Relaxed point defects in Bi2W2O9 (Pbcn)

Each is one defect in a periodic cell, named by the atoms that it adds and removes. Nearby atoms may have rearranged, and its site needn't be the most stable one. Unless it was free, the lattice is the bulk crystal's, which may come from another functional.

W in place of one O atom (Bi32O143W33, charge +7, atomic moments summing to 0.9 μB), loosely relaxed in r2SCAN:
208
Lattice="0 0 10.9158 0 -10.8713 5.4579 23.8416 0 0" pbc="T T T"
Bi 19.122 -1.463 0.853
W 13.79 -1.392 0.924
O 15.562 -1.032 1.273
O 11.917 -1.727 1.362
O 8.273 -0.933 1.461
W 10.148 -1.328 1.7
Bi 4.72 -1.539 1.93
O 17.855 -2.688 2.313
O 22.246 -2.49 2.369
O 21.694 -5.259 2.719
O 13.988 -2.569 2.708
O 2.116 -5.553 2.82
O 9.765 -2.809 2.81
O 2.174 -0.066 2.831
O 5.923 -5.788 2.957
O 10.21 -5.639 3.032
O 5.953 -2.893 3.136
O 1.636 -2.843 3.063
O 10.376 -0.19 3.07
O 6.024 -0.175 3.192
Bi 16.606 -6.71 3.569
Bi 19.127 -3.986 3.559
Bi 16.591 -1.279 3.562
W 21.852 -6.763 3.682
W 13.823 -4.083 3.654
W 21.944 -1.33 3.667
O 15.595 -4.424 3.918
O 20.101 -7.122 3.959
O 20.18 -1.699 3.974
O 8.21 -4.393 4.108
O 11.905 -3.773 4.14
O -0.002 -1.002 4.115
O 3.659 -7.176 4.234
O 23.75 -6.369 4.168
O 6.172 -8.39 4.262
W 5.397 -6.805 4.328
O 3.686 -1.705 4.289
W 10.118 -3.93 4.356
W 1.615 -6.717 4.478
W 1.743 -1.291 4.524
Bi 8.558 -6.598 4.612
Bi 4.443 -3.667 4.681
Bi 7.328 -1.377 4.69
O 17.83 -8.208 5.048
O 17.861 -2.764 5.048
O 17.879 -0.043 5.036
O 22.223 -8.304 5.117
O 13.545 -5.634 5.083
O 17.881 -5.486 5.051
O 22.261 -2.896 5.111
O 13.519 -0.236 5.087
O 14.054 -8.304 5.397
O 21.703 -5.561 5.447
O 14.039 -2.905 5.415
O 21.745 -0.119 5.426
O 2.046 -10.747 5.529
O 9.867 -8.124 5.549
O 2.076 -5.309 5.513
O 10.156 -5.388 5.603
O 9.779 -2.629 5.562
O 1.542 -7.966 5.722
O 10.382 -10.741 5.802
O 1.558 -2.543 5.769
O 5.9 -10.858 5.911
O 5.814 -5.99 5.852
O 5.976 -2.767 5.886
O 6.024 -0.046 5.905
Bi 16.586 -9.631 6.289
Bi 19.091 -6.911 6.316
Bi 16.621 -4.173 6.304
Bi 19.121 -1.458 6.296
W 21.984 -9.505 6.412
W 13.809 -6.823 6.378
W 21.957 -4.066 6.41
W 13.81 -1.408 6.381
O 3.663 -9.18 6.741
O 20.203 -9.191 6.702
O 15.572 -6.446 6.727
O 20.196 -3.682 6.703
O 15.583 -1.043 6.692
O 11.938 -7.115 6.822
O 3.637 -3.69 6.82
O 11.932 -1.763 6.842
O 0.038 -9.741 6.929
O 8.319 -6.52 6.873
O 0.02 -4.359 6.926
O 8.299 -0.907 6.952
W 1.856 -9.515 7.221
W 1.816 -4.076 7.228
W 10.172 -1.422 7.218
W 10.178 -6.86 7.288
Bi 4.764 -1.518 7.361
Bi 7.362 -9.725 7.537
Bi 7.363 -4.261 7.58
O 17.875 -10.848 7.774
O 13.486 -10.677 7.806
O 17.832 -8.138 7.771
O 22.193 -7.915 7.838
Bi 4.458 -6.931 7.802
O 17.887 -5.408 7.778
O 13.497 -5.227 7.809
O 17.856 -2.696 7.772
O 22.233 -2.485 7.831
O 14.012 -8.011 8.145
O 21.751 -10.696 8.169
O 21.687 -5.245 8.17
O 14.024 -2.564 8.164
O 9.831 -8.286 8.312
O 2.2 -5.525 8.266
O 9.715 -2.852 8.277
O 2.148 -0.032 8.279
O 1.808 -8.196 8.46
O 10.359 -5.589 8.503
O 1.752 -2.826 8.517
O 10.458 -0.234 8.531
O 5.893 -8.324 8.589
O 5.892 -5.494 8.608
O 6.06 -2.762 8.629
O 5.958 -0.058 8.612
Bi 19.096 -9.443 9.029
Bi 16.588 -6.706 9.024
Bi 19.114 -3.993 9.043
Bi 16.599 -1.281 9.023
W 13.783 -9.514 9.105
W 21.852 -6.754 9.13
W 13.784 -4.07 9.115
W 21.929 -1.32 9.129
O 15.556 -9.891 9.42
O 20.097 -7.113 9.407
O 15.555 -4.45 9.422
O 20.169 -1.676 9.441
O 23.784 -6.399 9.505
O 0.012 -1.037 9.534
O 8.292 -9.977 9.591
O 11.925 -9.213 9.606
O 8.254 -4.534 9.615
O 11.895 -3.723 9.577
O 3.742 -1.472 9.769
O 3.698 -7.085 9.886
W 1.641 -6.74 9.926
W 10.127 -4.051 9.944
W 10.151 -9.588 9.95
W 1.742 -1.356 9.951
Bi 4.754 -9.629 10.117
Bi 4.71 -3.852 10.093
Bi 7.319 -6.732 10.205
Bi 7.348 -1.241 10.197
O 17.83 -8.205 10.507
O 13.488 -5.64 10.541
O 17.877 -5.474 10.5
O 17.857 -2.763 10.505
O 13.536 -0.214 10.541
O 17.878 -0.053 10.503
O 22.207 -8.296 10.569
O 22.243 -2.894 10.559
O 14.028 -8.306 10.866
O 21.718 -5.57 10.882
O 14.031 -2.887 10.88
O 21.822 -0.128 10.889
O 2.078 -10.735 11.01
O 9.764 -8.128 11.017
O 2.05 -5.343 10.994
O 9.728 -2.637 11.022
O 1.461 -7.974 11.177
O 10.327 -5.291 11.224
O 1.579 -2.571 11.213
O 10.354 -10.765 11.272
O 5.911 -5.379 11.266
O 5.906 -8.135 11.357
O 6.029 -2.687 11.378
Bi 16.586 -9.628 11.741
Bi 19.09 -6.902 11.771
W 13.794 -6.816 11.833
Bi 16.596 -4.18 11.752
W 21.951 -9.501 11.858
W 21.976 -4.075 11.856
Bi 4.291 -6.842 11.998
O 15.562 -6.428 12.141
O 20.179 -9.161 12.179
O 20.201 -3.698 12.179
O 23.826 -9.789 12.341
O 3.576 -9.039 12.276
O 11.906 -7.128 12.294
O 8.252 -6.42 12.274
O 23.835 -4.372 12.332
O 3.615 -3.745 12.335
W 10.109 -6.866 12.564
W 1.776 -9.483 12.696
W 1.808 -4.079 12.715
Bi 7.308 -4.181 12.81
Bi 7.399 -9.817 12.901
O 17.875 -10.85 13.228
O 17.831 -8.134 13.23
O 17.885 -5.411 13.227
O 13.528 -10.685 13.25
O 22.212 -7.917 13.308
O 13.503 -5.242 13.27
O 21.73 -10.688 13.629
O 14.048 -8.007 13.588
O 9.768 -8.255 13.752
O 1.593 -8.208 13.947
W 13.824 -9.512 14.543
Bi 19.093 -9.45 14.486
O 15.593 -9.887 14.873
O 8.375 -10.038 15.021
O 11.966 -9.206 14.991
W 10.2 -9.617 15.321
Bi 4.342 -10.125 15.552

One interstitial F atom (Bi32FO144W32, charge -1), loosely relaxed in r2SCAN:
209
Lattice="0 0 10.9158 0 -10.8713 5.4579 23.8416 0 0" pbc="T T T"
W 13.711 -1.365 0.895
O 15.516 -0.963 1.233
O 11.883 -1.634 1.303
O 8.166 -1.115 1.683
W 10.024 -1.387 1.789
Bi 4.705 -1.462 1.972
O 17.874 -2.657 2.244
O 22.28 -2.47 2.317
O 21.738 -5.249 2.706
O 13.99 -2.531 2.687
O 9.87 -2.874 2.816
O 2.094 -0.163 2.757
O 10.336 -0.156 3.019
O 10.373 -5.646 3.11
O 1.555 -2.943 3.14
O 5.96 -5.463 3.204
O 5.97 -2.758 3.215
O 5.934 -0.032 3.231
Bi 16.587 -6.674 3.452
Bi 19.156 -3.961 3.46
Bi 16.588 -1.24 3.452
W 22.014 -6.764 3.643
W 13.744 -4.045 3.628
W 22.016 -1.329 3.644
O 15.546 -4.44 3.928
O 20.22 -7.17 3.954
O 20.221 -1.737 3.958
O 23.837 -6.46 4.104
O 11.936 -3.756 4.131
O 23.837 -1.025 4.104
O 3.616 -7.172 4.221
O 8.3 -4.442 4.204
O 3.614 -1.729 4.209
W 1.83 -6.759 4.545
W 10.092 -4.046 4.538
W 1.834 -1.325 4.543
Bi 4.71 -9.378 4.709
Bi 7.277 -6.685 4.725
Bi 4.706 -3.959 4.711
Bi 7.245 -1.214 4.713
O 17.87 -8.21 4.973
O 13.518 -5.661 5.038
O 17.88 -5.492 4.97
O 17.872 -2.777 4.972
O 13.504 -0.235 5.044
O 17.884 -0.06 4.966
O 22.262 -8.374 5.054
O 22.264 -2.938 5.053
O 14.005 -8.321 5.401
O 21.722 -5.595 5.427
O 14.048 -2.891 5.417
O 21.719 -0.16 5.427
O 2.106 -10.694 5.493
O 9.67 -7.967 5.466
O 2.115 -5.261 5.497
O 9.809 -2.592 5.555
O 10.323 -5.254 5.816
O 5.979 -8.085 5.945
O 1.569 -7.917 5.863
O 5.958 -5.37 5.939
O 5.974 -2.651 5.936
O 1.577 -2.484 5.862
O 5.967 -10.792 5.957
Bi 16.587 -9.637 6.186
F 11.383 -9.492 6.199
Bi 19.147 -6.91 6.193
Bi 16.597 -4.193 6.187
Bi 19.153 -1.479 6.191
W 22.015 -9.531 6.375
W 13.74 -6.819 6.358
W 22.02 -4.096 6.375
W 13.759 -1.389 6.366
O 20.222 -9.12 6.708
O 15.537 -6.422 6.699
O 20.226 -3.685 6.71
O 15.564 -1.003 6.677
O 23.837 -9.828 6.815
O 11.916 -7.062 6.793
O -0.001 -4.389 6.813
O 11.941 -1.685 6.833
O 3.618 -9.122 6.953
O 8.274 -6.397 6.977
O 3.622 -3.684 6.971
O 8.31 -0.955 6.971
W 10.077 -6.822 7.237
W 1.832 -9.523 7.272
W 1.838 -4.082 7.277
W 10.104 -1.364 7.284
Bi 4.694 -6.891 7.443
Bi 7.265 -4.187 7.442
Bi 4.749 -1.436 7.449
Bi 7.243 -9.616 7.473
O 17.882 -10.815 7.696
O 17.873 -8.094 7.704
O 17.879 -5.379 7.701
O 17.871 -2.667 7.7
O 13.486 -10.643 7.778
O 22.28 -7.907 7.775
O 13.484 -5.192 7.775
O 22.285 -2.469 7.774
O 14.01 -7.979 8.144
O 21.736 -10.685 8.164
O 9.806 -8.29 8.245
O 2.094 -5.598 8.216
O 21.741 -5.25 8.165
O 14.035 -2.545 8.161
O 2.09 -0.167 8.218
O 9.822 -2.83 8.296
O 10.377 -5.641 8.522
O 10.375 -0.145 8.525
O 1.562 -8.377 8.595
O 1.561 -2.94 8.601
O 5.971 -8.2 8.666
O 5.958 -5.477 8.665
O 6.013 -2.75 8.67
O 6.003 -0.029 8.693
Bi 19.156 -9.397 8.917
Bi 16.592 -6.683 8.918
Bi 19.157 -3.962 8.92
Bi 16.597 -1.245 8.921
W 13.747 -9.49 9.089
W 22.016 -6.765 9.101
W 13.738 -4.051 9.104
W 22.016 -1.329 9.1
O 15.545 -9.891 9.402
O 20.221 -7.172 9.414
O 15.529 -4.465 9.431
O 20.222 -1.738 9.411
O 11.928 -9.185 9.561
O 23.838 -6.466 9.562
O 8.308 -4.519 9.627
O 11.916 -3.744 9.574
O 23.836 -1.028 9.566
O 8.29 -9.892 9.664
O 3.617 -7.158 9.665
O 3.623 -1.719 9.684
W 10.097 -9.505 9.977
W 1.835 -6.759 10.002
W 10.093 -4.13 9.997
W 1.834 -1.324 10.003
Bi 4.703 -9.399 10.205
Bi 7.248 -6.68 10.177
Bi 4.733 -3.923 10.156
Bi 7.35 -1.137 10.225
O 17.87 -8.213 10.432
O 17.879 -5.493 10.428
O 17.873 -2.773 10.427
O 17.884 -0.058 10.431
O 22.262 -8.375 10.512
O 13.471 -5.671 10.509
O 22.263 -2.939 10.511
O 13.484 -0.213 10.479
O 14.052 -8.318 10.872
O 21.722 -5.596 10.885
O 14.021 -2.874 10.88
O 21.719 -0.159 10.884
O 2.117 -10.697 10.954
O 9.814 -8.065 11.005
O 2.111 -5.262 10.957
O 9.887 -0.238 11.023
O 9.726 -2.763 11.089
O 10.357 -10.729 11.229
O 10.374 -5.366 11.234
O 1.585 -7.923 11.318
O 1.578 -2.484 11.322
O 5.968 -10.806 11.413
O 5.962 -8.067 11.396
O 5.976 -5.362 11.391
O 5.994 -2.644 11.401
Bi 16.598 -9.64 11.646
Bi 16.588 -4.198 11.647
Bi 19.149 -6.911 11.651
Bi 19.154 -1.478 11.651
W 22.015 -9.532 11.833
W 13.741 -6.825 11.828
W 22.017 -4.096 11.832
O 15.538 -6.385 12.144
O 20.223 -9.119 12.167
O 20.223 -3.686 12.165
O 23.839 -9.827 12.269
O 11.945 -7.165 12.309
O 23.839 -4.391 12.272
O 3.623 -9.128 12.438
O 8.309 -6.441 12.425
O 3.621 -3.685 12.429
W 1.832 -9.525 12.736
W 1.835 -4.087 12.734
W 10.098 -6.849 12.757
Bi 4.711 -6.88 12.895
Bi 7.253 -4.156 12.903
Bi 7.342 -9.601 12.997
O 17.888 -10.817 13.159
O 13.548 -10.638 13.204
O 17.866 -8.098 13.157
O 22.282 -7.906 13.234
O 17.886 -5.379 13.155
O 13.472 -5.194 13.225
O 21.739 -10.685 13.622
O 14.091 -7.968 13.608
O 9.821 -8.319 13.744
O 2.098 -5.6 13.676
O 1.554 -8.379 14.056
O 5.983 -8.18 14.132
Bi 19.153 -9.395 14.38
W 13.761 -9.482 14.531
O 11.916 -9.171 14.812
O 15.556 -9.895 14.883
O 8.297 -9.818 15.121
W 10.197 -9.529 15.577
